Relaxed crystal structures

Bi2TeS2 (Pnma), relaxed in r2SCAN+rVV10:
{"group": "Pnma", "cell": {"a": 12.105, "b": 4.127, "c": 11.333}, "sites": [["Bi", "4c", 0.5094, 0.25, 0.1645], ["Bi", "4c", 0.6495, 0.75, 0.4779], ["Te", "4c", 0.7278, 0.25, 0.3013], ["S", "4c", 0.6101, 0.75, 0.0564], ["S", "4c", 0.4607, 0.75, 0.3707]]}

Bi2TeS2 (Pnma), relaxed in r2SCAN+rVV10:
{"group": "Pnma", "cell": {"a": 12.617, "b": 4.103, "c": 11.543}, "sites": [["Bi", "4c", 0.5197, 0.25, 0.186], ["Bi", "4c", 0.6401, 0.75, 0.4681], ["Te", "4c", 0.6349, 0.75, 0.0514], ["S", "4c", 0.6932, 0.25, 0.3203], ["S", "4c", 0.4532, 0.75, 0.3741]]}
